Relaxed structures from a DFT study of Mo(C6H6)(NH3) adsorbed on Mo/N-terminated β-Mo2N(001)

They can include metastable forms and reference structures, such as a clean host or a free molecule. Learned potentials proposed many of the starting structures, and made any amorphous part.

A slab (C6H9Mo73N37), relaxed in rev-vdW-DF2 with the first 72 atoms held:
125
Lattice="12.0037 0 0 -3.0009 9.0027 0 0 0 27.5" pbc="T T F"
Mo 1.511 1.5 6
Mo 7.512 1.5 6
Mo -1.49 4.501 6
Mo 4.511 4.501 6
Mo 1.51 7.502 6
Mo 7.512 7.502 6
N 0.01 0 6.094
N 6.012 0 6.094
N 3.011 3.001 6.094
N 9.013 3.001 6.094
N 0.01 6.002 6.094
N 6.012 6.002 6.094
Mo 4.511 1.5 6.189
Mo 10.513 1.5 6.189
Mo 1.511 4.501 6.189
Mo 7.512 4.501 6.189
Mo -1.49 7.502 6.189
Mo 4.511 7.502 6.189
Mo 3.011 0 7.997
Mo 9.013 0 7.997
Mo 0.01 3.001 7.997
Mo 6.012 3.001 7.997
Mo 3.011 6.002 7.997
Mo 9.013 6.002 7.997
N 1.511 1.5 8.091
N 7.512 1.5 8.091
N -1.49 4.501 8.091
N 4.511 4.501 8.091
N 1.51 7.502 8.091
N 7.512 7.502 8.091
Mo 0.01 0 8.185
Mo 6.012 0 8.185
Mo 3.011 3.001 8.185
Mo 9.013 3.001 8.185
Mo 0.01 6.002 8.185
Mo 6.012 6.002 8.185
Mo 4.511 1.5 9.993
Mo 10.513 1.5 9.993
Mo 1.511 4.501 9.993
Mo 7.512 4.501 9.993
Mo -1.49 7.502 9.993
Mo 4.511 7.502 9.993
N 3.011 0 10.088
N 9.013 0 10.088
N 0.01 3.001 10.088
N 6.012 3.001 10.088
N 3.011 6.002 10.088
N 9.013 6.002 10.088
Mo 1.511 1.5 10.182
Mo 7.512 1.5 10.182
Mo -1.49 4.501 10.182
Mo 4.511 4.501 10.182
Mo 1.51 7.502 10.182
Mo 7.512 7.502 10.182
Mo 0.01 0 11.99
Mo 6.012 0 11.99
Mo 3.011 3.001 11.99
Mo 9.013 3.001 11.99
Mo 0.01 6.002 11.99
Mo 6.012 6.002 11.99
N 4.511 1.5 12.084
N 10.513 1.5 12.084
N 1.511 4.501 12.084
N 7.512 4.501 12.084
N -1.49 7.502 12.084
N 4.511 7.502 12.084
Mo 3.011 0 12.178
Mo 9.013 0 12.178
Mo 0.01 3.001 12.178
Mo 6.012 3.001 12.178
Mo 3.011 6.002 12.178
Mo 9.013 6.002 12.178
N 6.015 0.007 14.044
N 9.011 3.019 14.032
N 6.006 6.008 14.042
Mo 1.496 1.496 14.136
N 3.026 2.988 14.051
Mo -1.49 4.502 14.14
N 0.021 5.996 14.053
Mo 1.517 7.475 14.13
Mo 7.51 7.522 14.114
N -2.986 8.996 14.05
Mo 4.55 1.53 14.234
Mo 7.51 1.539 14.158
Mo 10.495 1.526 14.218
Mo 1.516 4.477 14.245
Mo 4.547 4.497 14.181
Mo 7.469 4.452 14.214
Mo -1.463 7.525 14.249
Mo 4.526 7.508 14.249
Mo 9.034 0.021 15.968
Mo 0.005 3.01 15.984
Mo 2.988 3.035 16.044
Mo 6.065 3.049 16.029
Mo 3.031 6.002 15.995
Mo 3.026 8.958 16.034
Mo 0.088 0.004 16.095
Mo -0.012 6.029 16.096
Mo 6.063 5.953 16.072
Mo -0.002 8.968 16.103
Mo 8.897 3.044 16.152
N -1.481 4.454 16.237
Mo 8.935 5.972 16.15
N 7.464 7.597 16.213
N 7.485 1.436 16.28
N 1.529 1.585 16.281
N 4.509 4.497 16.332
N 1.585 7.472 16.275
Mo -1.405 7.604 17.591
C 7.544 3.791 17.849
C 7.543 5.267 17.822
H 6.539 3.298 18.07
H 6.554 5.763 18.116
C 8.666 3.079 18.445
C 8.689 5.985 18.43
H 8.507 2.039 18.744
H 8.423 6.977 18.833
C 9.665 3.831 19.155
C 9.661 5.197 19.184
H 1.959 0.309 19.664
H 10.437 3.278 19.697
N -0.984 8.288 19.705
H -1.593 5.708 19.794
H -0.015 8.052 19.944
H -1.594 7.96 20.463

A slab (C6H9Mo73N37), relaxed in rev-vdW-DF2 with the first 72 atoms held:
125
Lattice="12.0037 0 0 -3.0009 9.0027 0 0 0 27.5" pbc="T T F"
Mo 1.511 1.5 6
Mo 7.512 1.5 6
Mo -1.49 4.501 6
Mo 4.511 4.501 6
Mo 1.51 7.502 6
Mo 7.512 7.502 6
N 0.01 0 6.094
N 6.012 0 6.094
N 3.011 3.001 6.094
N 9.013 3.001 6.094
N 0.01 6.002 6.094
N 6.012 6.002 6.094
Mo 4.511 1.5 6.189
Mo 10.513 1.5 6.189
Mo 1.511 4.501 6.189
Mo 7.512 4.501 6.189
Mo -1.49 7.502 6.189
Mo 4.511 7.502 6.189
Mo 3.011 0 7.997
Mo 9.013 0 7.997
Mo 0.01 3.001 7.997
Mo 6.012 3.001 7.997
Mo 3.011 6.002 7.997
Mo 9.013 6.002 7.997
N 1.511 1.5 8.091
N 7.512 1.5 8.091
N -1.49 4.501 8.091
N 4.511 4.501 8.091
N 1.51 7.502 8.091
N 7.512 7.502 8.091
Mo 0.01 0 8.185
Mo 6.012 0 8.185
Mo 3.011 3.001 8.185
Mo 9.013 3.001 8.185
Mo 0.01 6.002 8.185
Mo 6.012 6.002 8.185
Mo 4.511 1.5 9.993
Mo 10.513 1.5 9.993
Mo 1.511 4.501 9.993
Mo 7.512 4.501 9.993
Mo -1.49 7.502 9.993
Mo 4.511 7.502 9.993
N 3.011 0 10.088
N 9.013 0 10.088
N 0.01 3.001 10.088
N 6.012 3.001 10.088
N 3.011 6.002 10.088
N 9.013 6.002 10.088
Mo 1.511 1.5 10.182
Mo 7.512 1.5 10.182
Mo -1.49 4.501 10.182
Mo 4.511 4.501 10.182
Mo 1.51 7.502 10.182
Mo 7.512 7.502 10.182
Mo 0.01 0 11.99
Mo 6.012 0 11.99
Mo 3.011 3.001 11.99
Mo 9.013 3.001 11.99
Mo 0.01 6.002 11.99
Mo 6.012 6.002 11.99
N 4.511 1.5 12.084
N 10.513 1.5 12.084
N 1.511 4.501 12.084
N 7.512 4.501 12.084
N -1.49 7.502 12.084
N 4.511 7.502 12.084
Mo 3.011 0 12.178
Mo 9.013 0 12.178
Mo 0.01 3.001 12.178
Mo 6.012 3.001 12.178
Mo 3.011 6.002 12.178
Mo 9.013 6.002 12.178
N -0.006 0.014 14.045
N 3.032 2.969 14.036
N 3.027 8.997 14.047
Mo 1.476 1.539 14.085
N 9.007 3.03 14.057
N 0.018 6.012 14.055
N 6.005 5.998 14.058
Mo 1.531 7.469 14.084
Mo 7.503 1.505 14.165
Mo 10.483 1.507 14.236
Mo 4.592 1.565 14.221
Mo 1.516 4.49 14.2
Mo 4.517 4.475 14.165
Mo -1.49 4.554 14.164
Mo -1.531 7.486 14.246
Mo 4.537 7.514 14.247
Mo 7.526 7.518 14.152
Mo 7.491 4.486 14.253
Mo 6.036 0.028 16.042
Mo 9.011 0.006 15.979
Mo 8.988 2.948 16.048
Mo 0.045 3.029 15.997
Mo 6.02 2.973 15.998
Mo 6.05 6.027 16.048
Mo 2.998 3.142 16.076
Mo 2.969 5.964 16.068
Mo 9.02 6.049 16.069
Mo 9.02 8.892 16.096
Mo -0.028 8.98 16.122
N 1.515 1.565 16.185
Mo -0.015 5.815 16.162
N 1.573 7.51 16.167
N 10.383 4.443 16.286
N 4.638 4.503 16.299
N 7.463 7.532 16.341
N 7.518 1.481 16.363
Mo -1.184 7.694 17.634
C 0.728 4.522 17.802
C 2.202 4.564 17.784
H 0.272 3.488 18.011
H 2.732 3.579 18.083
C 2.866 5.73 18.362
C -0.039 5.587 18.492
H 3.922 5.633 18.627
H -1.004 5.268 18.908
H 1.028 0.814 19.095
C 2.094 6.661 19.129
C 0.724 6.578 19.24
N 1.582 0.036 19.473
H 2.635 7.42 19.701
H 2.479 0.416 19.793
H 0.228 7.154 20.025
H -1.926 8.662 20.28

A slab (C6H9Mo73N37), relaxed in rev-vdW-DF2 with the first 72 atoms held:
125
Lattice="12.0037 0 0 -3.0009 9.0027 0 0 0 27.5" pbc="T T F"
Mo 1.511 1.5 6
Mo 7.512 1.5 6
Mo -1.49 4.501 6
Mo 4.511 4.501 6
Mo 1.51 7.502 6
Mo 7.512 7.502 6
N 0.01 0 6.094
N 6.012 0 6.094
N 3.011 3.001 6.094
N 9.013 3.001 6.094
N 0.01 6.002 6.094
N 6.012 6.002 6.094
Mo 4.511 1.5 6.189
Mo 10.513 1.5 6.189
Mo 1.511 4.501 6.189
Mo 7.512 4.501 6.189
Mo -1.49 7.502 6.189
Mo 4.511 7.502 6.189
Mo 3.011 0 7.997
Mo 9.013 0 7.997
Mo 0.01 3.001 7.997
Mo 6.012 3.001 7.997
Mo 3.011 6.002 7.997
Mo 9.013 6.002 7.997
N 1.511 1.5 8.091
N 7.512 1.5 8.091
N -1.49 4.501 8.091
N 4.511 4.501 8.091
N 1.51 7.502 8.091
N 7.512 7.502 8.091
Mo 0.01 0 8.185
Mo 6.012 0 8.185
Mo 3.011 3.001 8.185
Mo 9.013 3.001 8.185
Mo 0.01 6.002 8.185
Mo 6.012 6.002 8.185
Mo 4.511 1.5 9.993
Mo 10.513 1.5 9.993
Mo 1.511 4.501 9.993
Mo 7.512 4.501 9.993
Mo -1.49 7.502 9.993
Mo 4.511 7.502 9.993
N 3.011 0 10.088
N 9.013 0 10.088
N 0.01 3.001 10.088
N 6.012 3.001 10.088
N 3.011 6.002 10.088
N 9.013 6.002 10.088
Mo 1.511 1.5 10.182
Mo 7.512 1.5 10.182
Mo -1.49 4.501 10.182
Mo 4.511 4.501 10.182
Mo 1.51 7.502 10.182
Mo 7.512 7.502 10.182
Mo 0.01 0 11.99
Mo 6.012 0 11.99
Mo 3.011 3.001 11.99
Mo 9.013 3.001 11.99
Mo 0.01 6.002 11.99
Mo 6.012 6.002 11.99
N 4.511 1.5 12.084
N 10.513 1.5 12.084
N 1.511 4.501 12.084
N 7.512 4.501 12.084
N -1.49 7.502 12.084
N 4.511 7.502 12.084
Mo 3.011 0 12.178
Mo 9.013 0 12.178
Mo 0.01 3.001 12.178
Mo 6.012 3.001 12.178
Mo 3.011 6.002 12.178
Mo 9.013 6.002 12.178
Mo 1.468 7.533 13.886
N 3.023 2.976 14.027
N 9.012 2.994 14.048
Mo 1.473 1.562 14.104
Mo -1.484 4.501 14.085
Mo 4.525 4.467 14.137
N 0.026 5.996 14.102
N 6.001 5.985 14.061
N -2.999 8.998 14.05
N 3.032 8.963 14.066
Mo 7.529 1.488 14.159
Mo 1.464 4.459 14.228
Mo 7.502 7.515 14.171
Mo 4.56 1.506 14.253
Mo 10.503 1.476 14.253
Mo 7.511 4.494 14.26
Mo -1.484 7.463 14.251
Mo 4.599 7.562 14.252
N 1.617 7.417 15.892
Mo 3.011 -0.001 16.013
Mo 6.035 2.958 16.01
Mo 8.979 2.967 16.044
Mo 0.048 3.054 16.007
Mo 9.007 5.988 15.977
Mo -2.937 8.953 16.038
Mo 6.017 8.976 15.997
Mo 6.075 0.065 16.113
Mo 2.991 3.054 16.061
Mo 6.071 6.023 16.056
N 10.441 4.5 16.206
N 1.525 1.487 16.257
N 4.649 4.457 16.266
Mo 0.131 5.887 16.274
N 7.563 1.48 16.4
Mo 2.965 5.889 16.35
N 7.538 7.526 16.359
Mo 1.439 7.822 17.833
C 2.251 4.337 17.869
C 0.768 4.367 17.858
H 0.245 3.355 18.023
H 2.732 3.314 18.087
C 0.077 5.429 18.586
C 2.981 5.394 18.573
H 4.021 5.188 18.844
H -0.98 5.276 18.818
H 4.45 1.291 18.913
N 4.353 0.421 19.452
C 0.835 6.271 19.488
C 2.24 6.273 19.457
H 3.46 0.465 19.955
H 5.11 0.392 20.143
H 2.797 6.828 20.218
H 0.305 6.795 20.289

A slab (C6H9Mo73N37), relaxed in rev-vdW-DF2 with the first 72 atoms held:
125
Lattice="12.0037 0 0 -3.0009 9.0027 0 0 0 27.5" pbc="T T F"
Mo 1.511 1.5 6
Mo 7.512 1.5 6
Mo -1.49 4.501 6
Mo 4.511 4.501 6
Mo 1.51 7.502 6
Mo 7.512 7.502 6
N 0.01 0 6.094
N 6.012 0 6.094
N 3.011 3.001 6.094
N 9.013 3.001 6.094
N 0.01 6.002 6.094
N 6.012 6.002 6.094
Mo 4.511 1.5 6.189
Mo 10.513 1.5 6.189
Mo 1.511 4.501 6.189
Mo 7.512 4.501 6.189
Mo -1.49 7.502 6.189
Mo 4.511 7.502 6.189
Mo 3.011 0 7.997
Mo 9.013 0 7.997
Mo 0.01 3.001 7.997
Mo 6.012 3.001 7.997
Mo 3.011 6.002 7.997
Mo 9.013 6.002 7.997
N 1.511 1.5 8.091
N 7.512 1.5 8.091
N -1.49 4.501 8.091
N 4.511 4.501 8.091
N 1.51 7.502 8.091
N 7.512 7.502 8.091
Mo 0.01 0 8.185
Mo 6.012 0 8.185
Mo 3.011 3.001 8.185
Mo 9.013 3.001 8.185
Mo 0.01 6.002 8.185
Mo 6.012 6.002 8.185
Mo 4.511 1.5 9.993
Mo 10.513 1.5 9.993
Mo 1.511 4.501 9.993
Mo 7.512 4.501 9.993
Mo -1.49 7.502 9.993
Mo 4.511 7.502 9.993
N 3.011 0 10.088
N 9.013 0 10.088
N 0.01 3.001 10.088
N 6.012 3.001 10.088
N 3.011 6.002 10.088
N 9.013 6.002 10.088
Mo 1.511 1.5 10.182
Mo 7.512 1.5 10.182
Mo -1.49 4.501 10.182
Mo 4.511 4.501 10.182
Mo 1.51 7.502 10.182
Mo 7.512 7.502 10.182
Mo 0.01 0 11.99
Mo 6.012 0 11.99
Mo 3.011 3.001 11.99
Mo 9.013 3.001 11.99
Mo 0.01 6.002 11.99
Mo 6.012 6.002 11.99
N 4.511 1.5 12.084
N 10.513 1.5 12.084
N 1.511 4.501 12.084
N 7.512 4.501 12.084
N -1.49 7.502 12.084
N 4.511 7.502 12.084
Mo 3.011 0 12.178
Mo 9.013 0 12.178
Mo 0.01 3.001 12.178
Mo 6.012 3.001 12.178
Mo 3.011 6.002 12.178
Mo 9.013 6.002 12.178
Mo 1.526 1.487 13.921
N 3.03 2.991 14.03
N 0.024 5.999 14.034
N 0.008 0.013 14.083
N 9 3.022 14.052
N 6.006 6.007 14.072
Mo 1.525 7.467 14.149
N 3.015 8.999 14.059
Mo 7.497 1.507 14.163
Mo 10.485 1.497 14.243
Mo 7.426 4.431 14.229
Mo -1.479 4.51 14.157
Mo 1.526 4.494 14.242
Mo 4.484 4.473 14.192
Mo -1.454 7.525 14.242
Mo 7.487 7.58 14.16
Mo 4.534 1.518 14.263
Mo 4.508 7.495 14.267
N 1.52 1.487 15.931
Mo 2.98 0.036 16.045
Mo 8.985 0.013 15.998
Mo 0.036 2.961 15.983
Mo 6.031 3.019 15.999
Mo 8.981 2.975 16.042
Mo 3.024 6.018 16.007
Mo 3.019 9.001 16.049
Mo 3.015 3.047 16.09
Mo 5.993 5.99 16.066
Mo 9.011 6.026 16.069
Mo 0 6.104 16.108
Mo 8.978 8.937 16.164
N 10.521 4.426 16.291
N 1.572 7.495 16.325
N 7.398 7.5 16.336
N 7.482 1.507 16.356
N 4.526 4.5 16.379
Mo -1.68 6.986 17.741
C 0.449 2.609 18.147
C 2.559 0.534 18.206
C 0.079 1.187 18.215
C 1.108 0.164 18.329
C 2.883 1.973 18.296
C 1.872 2.957 18.274
H 2.109 3.964 18.627
H 11.111 0.959 18.662
H 3.871 2.244 18.677
H -0.23 3.288 18.678
H 10.137 4.556 18.819
H 0.23 8.911 18.812
H -2.156 8.467 19.185
N 10.103 5.439 19.348
H 9.186 5.476 19.804
H -1.174 5.411 20.072

A slab (C6H9Mo73N37), relaxed in rev-vdW-DF2 with the first 72 atoms held:
125
Lattice="12.0037 0 0 -3.0009 9.0027 0 0 0 27.5" pbc="T T F"
Mo 1.511 1.5 6
Mo 7.512 1.5 6
Mo -1.49 4.501 6
Mo 4.511 4.501 6
Mo 1.51 7.502 6
Mo 7.512 7.502 6
N 0.01 0 6.094
N 6.012 0 6.094
N 3.011 3.001 6.094
N 9.013 3.001 6.094
N 0.01 6.002 6.094
N 6.012 6.002 6.094
Mo 4.511 1.5 6.189
Mo 10.513 1.5 6.189
Mo 1.511 4.501 6.189
Mo 7.512 4.501 6.189
Mo -1.49 7.502 6.189
Mo 4.511 7.502 6.189
Mo 3.011 0 7.997
Mo 9.013 0 7.997
Mo 0.01 3.001 7.997
Mo 6.012 3.001 7.997
Mo 3.011 6.002 7.997
Mo 9.013 6.002 7.997
N 1.511 1.5 8.091
N 7.512 1.5 8.091
N -1.49 4.501 8.091
N 4.511 4.501 8.091
N 1.51 7.502 8.091
N 7.512 7.502 8.091
Mo 0.01 0 8.185
Mo 6.012 0 8.185
Mo 3.011 3.001 8.185
Mo 9.013 3.001 8.185
Mo 0.01 6.002 8.185
Mo 6.012 6.002 8.185
Mo 4.511 1.5 9.993
Mo 10.513 1.5 9.993
Mo 1.511 4.501 9.993
Mo 7.512 4.501 9.993
Mo -1.49 7.502 9.993
Mo 4.511 7.502 9.993
N 3.011 0 10.088
N 9.013 0 10.088
N 0.01 3.001 10.088
N 6.012 3.001 10.088
N 3.011 6.002 10.088
N 9.013 6.002 10.088
Mo 1.511 1.5 10.182
Mo 7.512 1.5 10.182
Mo -1.49 4.501 10.182
Mo 4.511 4.501 10.182
Mo 1.51 7.502 10.182
Mo 7.512 7.502 10.182
Mo 0.01 0 11.99
Mo 6.012 0 11.99
Mo 3.011 3.001 11.99
Mo 9.013 3.001 11.99
Mo 0.01 6.002 11.99
Mo 6.012 6.002 11.99
N 4.511 1.5 12.084
N 10.513 1.5 12.084
N 1.511 4.501 12.084
N 7.512 4.501 12.084
N -1.49 7.502 12.084
N 4.511 7.502 12.084
Mo 3.011 0 12.178
Mo 9.013 0 12.178
Mo 0.01 3.001 12.178
Mo 6.012 3.001 12.178
Mo 3.011 6.002 12.178
Mo 9.013 6.002 12.178
Mo 1.516 1.494 13.896
N 6.011 0 14.05
N 3.02 3.004 14.039
N 9.015 3.005 14.048
Mo 7.505 7.52 14.024
Mo 7.444 1.571 14.084
N 0.023 5.995 14.063
N 6.006 6 14.076
N -2.978 8.996 14.095
Mo -1.464 4.472 14.159
Mo 4.498 4.498 14.198
Mo 1.527 7.484 14.168
Mo 4.516 1.526 14.26
Mo 10.547 1.495 14.263
Mo 1.535 4.515 14.268
Mo 7.485 4.486 14.266
Mo -1.499 7.5 14.265
Mo 4.467 7.455 14.261
N 1.529 1.487 15.923
Mo 9.104 5.91 15.934
Mo 2.975 0.032 16.003
Mo 5.978 0.001 16.035
Mo 0.071 2.947 16.009
Mo 6.034 3.032 16.005
Mo 9.038 3.004 16.033
Mo 0.004 6.014 16.042
Mo 3.021 6.028 16.009
Mo 8.915 0.064 16.051
Mo 3.054 3.049 16.1
Mo 5.959 6.003 16.134
N 7.68 7.295 16.088
Mo 8.947 8.997 16.24
N 7.457 1.554 16.293
N 1.521 7.482 16.349
N -1.416 4.437 16.357
N 4.513 4.521 16.426
Mo 6.906 8.035 17.806
C 2.638 0.522 18.171
C 0.51 2.587 18.179
C 1.222 0.166 18.343
C 0.2 1.149 18.346
C 2.956 1.96 18.282
C 1.94 2.943 18.288
H 3.948 2.233 18.653
H -0.167 3.266 18.714
H 2.184 3.942 18.658
H 0.341 8.855 18.684
H -1.997 8.182 18.758
H 11.256 0.921 18.86
H 4.805 7.737 19.396
N 5.638 8.274 19.672
H 8.337 0.243 19.802
H 5.966 7.911 20.572
